Relaxed structures: Fm-3m LaS(100) on P41212 Ti5Si4(001)

5 cells of LaS(100) on 2 of Ti5Si4(001), with [031] along [110]; the film is strained by +1.8% and +1.8% in the plane and −0.5% along its normal. The learned potential PET-MAD placed the film on the substrate, for up to three pairs of terminations. DFT then relaxed up to 6 Å on each side of the interface, with the rest of the substrate held and the rest of the film rigid, and the same atoms of each slab alone.

The interface (20 La, 20 S, 32 Si and 40 Ti atoms), relaxed in r2SCAN+rVV10:
112
Lattice="6.6787 6.6787 0 -6.6787 6.6787 0 0 0 35.84" pbc="T T F"
Si -1.523 2.876 6.675
Si -1.523 9.555 6.675
Ti -3.345 7.693 6.763
Ti 3.333 7.693 6.763
Si -5.164 5.889 7.054
Si 1.514 5.889 7.054
Ti -0.052 1.047 7.517
Ti -0.052 7.725 7.517
Ti -3.32 4.354 7.582
Ti 3.359 4.354 7.582
Si 1.943 2.44 8.231
Si 1.943 9.119 8.231
Si -1.94 6.331 8.301
Si 4.739 6.331 8.301
Ti -0.025 4.37 8.573
Ti -0.026 11.049 8.573
Ti -2.202 8.864 9.09
Ti 4.477 8.864 9.09
Ti -4.337 6.73 9.53
Ti 2.342 6.73 9.53
Si 0.281 2.024 9.855
Si 0.281 8.703 9.855
Si -2.374 4.701 9.992
Si 4.305 4.701 9.992
Ti 2.358 3.323 10.588
Ti -0.988 6.707 10.639
Ti 5.69 6.707 10.639
Ti 2.358 10.002 10.588
Si 0.943 5.302 11.165
Si 0.943 11.981 11.165
Si -3.032 8.018 11.359
Si 3.647 8.018 11.359
Ti -1.033 3.322 11.723
Ti -1.033 10.001 11.723
Ti 1.143 1.143 12.113
Ti 1.143 7.822 12.113
Ti -3.357 5.646 12.502
Ti 3.322 5.646 12.502
Si 1.355 3.667 12.893
Si 1.322 10.317 12.879
Si -1.39 7.614 13.069
Si 5.301 7.623 13.055
Ti 0.024 5.689 13.6
Ti 0.049 12.372 13.59
Ti -3.351 9.043 13.674
Ti 3.295 8.997 13.69
Si -1.958 4.276 14.118
Si -1.956 11.003 14.226
Si -4.657 6.994 14.394
Si 2.006 6.952 14.41
Ti 0.065 2.304 14.699
Ti -0.01 8.992 14.75
Ti 2.183 11.142 15.12
Ti 2.218 4.504 15.198
Ti -2.32 6.58 15.593
Ti 4.496 6.728 15.577
Si -0.36 4.632 15.88
Si -0.289 11.417 15.915
Si 2.254 8.608 16.09
Si -4.286 8.682 16.056
Ti -2.361 3.171 16.371
Ti -2.259 10.021 16.625
Ti 0.952 6.509 16.738
Ti -5.562 6.633 16.771
Si -0.978 7.99 17.331
Si -0.704 1.652 17.471
Si -3.724 5.041 17.484
Si 3.247 5.438 17.508
Ti 1.276 3.747 17.671
Ti 0.755 9.918 17.693
Ti 5.699 5.769 18.144
Ti -1.383 4.412 18.25
La 3.348 7.714 19.561
La -2.109 10.192 20.082
La -0.555 6.455 20.171
S 0.777 9.113 20.212
La 0.561 2.06 20.292
La -4.653 5.047 20.309
S 1.874 4.71 20.358
S -1.962 3.677 20.49
S 5.856 6.168 20.501
S -3.348 7.622 20.454
S 3.302 7.612 23.122
La 1.982 4.925 23.206
S -0.667 6.279 23.204
La 0.669 8.954 23.195
S -2.018 10.269 23.169
S 0.647 2.266 23.251
La -2.029 3.608 23.296
S -4.701 4.945 23.262
La 5.971 6.272 23.292
La -3.346 7.612 23.293
La 0.65 2.263 26.177
S -2.022 3.597 26.167
La -4.693 4.934 26.177
S 1.985 4.933 26.167
La -0.685 6.27 26.177
S 5.992 6.269 26.167
S -3.358 7.604 26.167
La 3.322 7.606 26.177
S 0.649 8.94 26.167
La -2.021 10.277 26.177
La -2.021 3.598 28.951
La 1.986 4.934 28.951
La 5.994 6.27 28.951
La -3.357 7.605 28.951
La 0.651 8.941 28.951
S 0.648 2.264 29.191
S -4.694 4.935 29.191
S -0.687 6.271 29.191
S 3.32 7.606 29.191
S -2.023 10.278 29.191

The strained slab of Fm-3m LaS(100) alone (20 La and 20 S atoms), relaxed in r2SCAN+rVV10:
40
Lattice="6.6787 6.6787 0 -6.6787 6.6787 0 0 0 22.4" pbc="T T F"
S -2.008 3.6 6.704
S 1.999 4.936 6.704
S 6.006 6.272 6.704
S -3.344 7.607 6.704
S 0.663 8.943 6.704
La 0.663 2.264 6.942
La -4.68 4.936 6.942
La -0.673 6.272 6.942
La 3.335 7.607 6.942
La -2.008 10.279 6.942
La -2.008 3.6 9.719
La 2 4.936 9.719
La 6.007 6.271 9.719
La -3.343 7.607 9.719
La 0.664 8.943 9.719
S 0.664 2.264 9.75
S -4.679 4.936 9.75
S -0.672 6.271 9.75
S 3.336 7.607 9.75
S -2.007 10.279 9.75
S -2.008 3.598 12.646
S 2 4.934 12.646
S 6.007 6.27 12.646
S -3.343 7.606 12.646
S 0.664 8.941 12.646
La 0.665 2.264 12.656
La -4.678 4.936 12.656
La -0.671 6.271 12.656
La 3.337 7.607 12.656
La -2.006 10.278 12.656
La -2.006 3.599 15.43
La 2.001 4.935 15.43
La 6.008 6.271 15.43
La -3.342 7.606 15.43
La 0.665 8.942 15.43
S 0.663 2.265 15.67
S -4.68 4.936 15.67
S -0.672 6.272 15.67
S 3.335 7.608 15.67
S -2.008 10.279 15.67

The interface (20 La, 20 S, 32 Si and 40 Ti atoms), relaxed in r2SCAN+rVV10:
112
Lattice="6.6787 6.6787 0 -6.6787 6.6787 0 0 0 35.84" pbc="T T F"
Ti 2.132 4.404 6.587
Ti 2.132 11.082 6.587
Si -0.348 4.856 7.045
Si -0.348 11.535 7.045
Ti -2.399 6.627 7.162
Ti 4.28 6.627 7.162
Si -4.144 8.606 7.363
Si 2.535 8.606 7.363
Ti -2.258 3.427 7.915
Ti -2.258 10.106 7.915
Ti -5.616 6.709 8.017
Ti 1.062 6.709 8.017
Si -0.939 1.372 8.634
Si -0.939 8.051 8.634
Si -3.679 5.273 8.768
Si 3 5.273 8.768
Ti 1.043 3.377 9.028
Ti 1.043 10.056 9.028
Ti -1.138 5.537 9.489
Ti -1.138 12.216 9.489
Ti -3.3 7.701 9.915
Ti 3.379 7.701 9.915
Si -1.327 3.057 10.266
Si -1.327 9.735 10.266
Si -5.309 5.729 10.442
Si 1.37 5.729 10.442
Ti -0.024 0.992 10.993
Ti -0.024 7.671 10.993
Ti -3.312 4.324 11.085
Ti 3.367 4.324 11.085
Si 1.964 2.391 11.588
Si 1.964 9.07 11.588
Si -2 6.374 11.766
Si 4.679 6.374 11.766
Ti -0.017 4.372 12.144
Ti -0.017 11.051 12.144
Ti -2.196 2.196 12.533
Ti -2.196 8.875 12.533
Ti -4.358 6.697 12.926
Ti 2.334 6.72 12.966
Si 0.317 1.987 13.288
Si 0.331 8.686 13.294
Si -2.379 4.724 13.484
Si 4.29 4.721 13.486
Ti 2.34 3.318 14.012
Ti 2.362 9.995 14.017
Ti -0.986 6.718 14.07
Ti 5.679 6.695 14.122
Si 0.927 5.301 14.604
Si 1 11.988 14.637
Si -3.047 8 14.762
Si 3.633 8.045 14.883
Ti -0.996 3.263 15.111
Ti -0.928 10.017 15.132
Ti 1.134 1.151 15.564
Ti 1.136 7.862 15.58
Ti -3.269 5.608 15.963
Ti 3.268 5.658 15.953
Si 1.329 3.72 16.344
Si 1.49 10.377 16.413
Si -1.389 7.656 16.456
Si 5.246 7.571 16.553
Ti -0.037 5.696 17.005
Ti -3.416 9.059 16.993
Ti 0.073 12.349 16.993
Ti 3.287 8.944 17.444
Si -1.969 10.984 17.514
Si -1.74 4.068 17.581
Si -4.539 6.971 17.805
Si 1.866 6.97 17.889
Ti -0.161 9.29 17.926
Ti 0.245 2.063 17.965
La 4.577 6.324 19.747
La -4.613 4.898 19.942
La -3.316 8.928 20.202
S 0.502 1.101 20.419
S 3.375 8.96 20.417
S -0.516 10.102 20.403
La -0.748 3.744 20.45
La 0.757 7.468 20.516
S 2.076 4.839 20.6
S -2.025 6.338 20.568
S -4.667 4.928 23.188
S 4.701 6.258 23.202
S -3.321 8.926 23.242
La 0.662 0.919 23.281
La 3.358 8.931 23.322
La -0.635 10.265 23.292
S -0.645 3.584 23.36
La 2.044 4.919 23.388
La -2 6.258 23.385
S 0.69 7.599 23.386
S 0.688 0.914 26.246
S 2.023 4.921 26.246
S -1.984 6.257 26.246
S 3.359 8.928 26.246
S -0.648 10.264 26.246
La -0.647 3.587 26.256
La -4.654 4.923 26.256
La 4.696 6.258 26.256
La 0.689 7.594 26.256
La -3.318 8.93 26.256
La 0.689 0.916 29.03
La 2.025 4.923 29.03
La -1.983 6.259 29.03
La 3.36 8.93 29.03
La -0.647 10.266 29.03
S -0.646 3.585 29.271
S -4.653 4.921 29.271
S 4.697 6.256 29.271
S 0.69 7.592 29.271
S -3.317 8.928 29.271

The interface (20 La, 20 S, 32 Si and 40 Ti atoms), relaxed in r2SCAN+rVV10:
112
Lattice="6.6787 6.6787 0 -6.6787 6.6787 0 0 0 35.84" pbc="T T F"
Si -5.188 5.889 6.781
Si 1.491 5.889 6.781
Ti -0.103 0.994 7.091
Ti -0.103 7.673 7.091
Ti -3.391 4.314 7.165
Ti 3.288 4.314 7.165
Si 1.992 2.284 7.674
Si 1.992 8.963 7.674
Si -2.076 6.37 7.762
Si 4.603 6.37 7.762
Ti -0.01 4.422 8.298
Ti -0.01 11.101 8.298
Ti -2.178 2.222 8.569
Ti -2.178 8.901 8.569
Ti -4.351 6.715 9.126
Ti 2.328 6.715 9.126
Si 0.287 2.022 9.361
Si 0.287 8.701 9.361
Si -2.38 4.702 9.505
Si 4.299 4.702 9.505
Ti 2.348 3.311 10.085
Ti -1.004 6.71 10.145
Ti 5.675 6.71 10.145
Ti 2.348 9.99 10.085
Si 0.927 5.298 10.72
Si 0.927 11.976 10.72
Si -3.023 8.033 10.879
Si 3.656 8.033 10.879
Ti -1.04 3.318 11.245
Ti -1.04 9.996 11.245
Ti 1.143 1.149 11.646
Ti 1.143 7.827 11.646
Ti -3.357 5.646 12.029
Ti 3.322 5.646 12.029
Si 1.33 3.642 12.407
Si 1.33 10.321 12.407
Si -1.374 7.63 12.578
Si 5.304 7.63 12.578
Ti 0.022 5.68 13.14
Ti 0.012 12.365 13.111
Ti -3.374 9.019 13.193
Ti 3.316 9.017 13.186
Si -1.965 4.296 13.724
Si -1.972 10.971 13.712
Si 2.022 6.939 13.906
Si -4.684 6.965 13.899
Ti 0.015 2.321 14.279
Ti 0.047 8.996 14.264
Ti 2.186 4.455 14.713
Ti 2.185 11.154 14.694
Ti -2.323 6.648 15.06
Ti 4.37 6.643 15.122
Si -0.361 11.422 15.422
Si -0.335 4.693 15.497
Si 2.452 8.548 15.582
Si -4.291 8.611 15.591
Ti -2.366 3.347 16.081
Ti -2.325 9.99 16.088
Ti -5.688 6.632 16.227
Ti 1.109 6.541 16.29
Si -0.813 8.022 16.605
Si -0.967 1.316 16.963
Ti 1.023 10.034 16.984
Si 3.056 5.195 17.148
Si -3.693 5.37 17.05
Ti 0.953 3.224 17.233
Ti -1.288 5.741 17.76
Ti -1.047 12.181 17.826
Ti -3.204 7.882 17.852
Ti 3.303 7.618 17.959
Si -1.189 9.621 18.241
Si -1.555 3.218 18.342
S 1.683 2.116 19.705
S -1.597 7.026 20.043
La 3.711 4.068 20.12
La -4.249 5.905 20.087
La 0.833 8.904 20.194
La 0.165 4.796 20.276
S 2.618 6.701 20.319
La 5.541 7.805 20.316
S -0.29 11.78 20.301
S -3.034 3.418 20.489
La 1.237 2.282 23.079
S -4.176 6.249 23.106
La -1.519 7.533 23.06
S -2.811 10.271 23.105
La -2.825 3.561 23.215
S -0.148 4.934 23.188
La 2.517 6.304 23.172
S 5.213 7.609 23.217
S 1.13 8.934 23.164
La -0.181 11.618 23.162
S 1.17 2.257 26.074
S -2.837 3.592 26.074
La -0.164 4.93 26.084
La -4.171 6.265 26.084
S 2.506 6.264 26.074
S -1.501 7.6 26.074
La 5.179 7.601 26.084
La 1.172 8.937 26.084
La -2.836 10.273 26.084
S -0.166 11.607 26.074
La 1.171 2.258 28.858
La -2.836 3.594 28.858
La 2.507 6.266 28.858
La -1.5 7.601 28.858
La -0.165 11.609 28.858
S -0.163 4.928 29.098
S -4.171 6.263 29.098
S 5.18 7.599 29.098
S 1.172 8.935 29.098
S -2.835 10.271 29.098
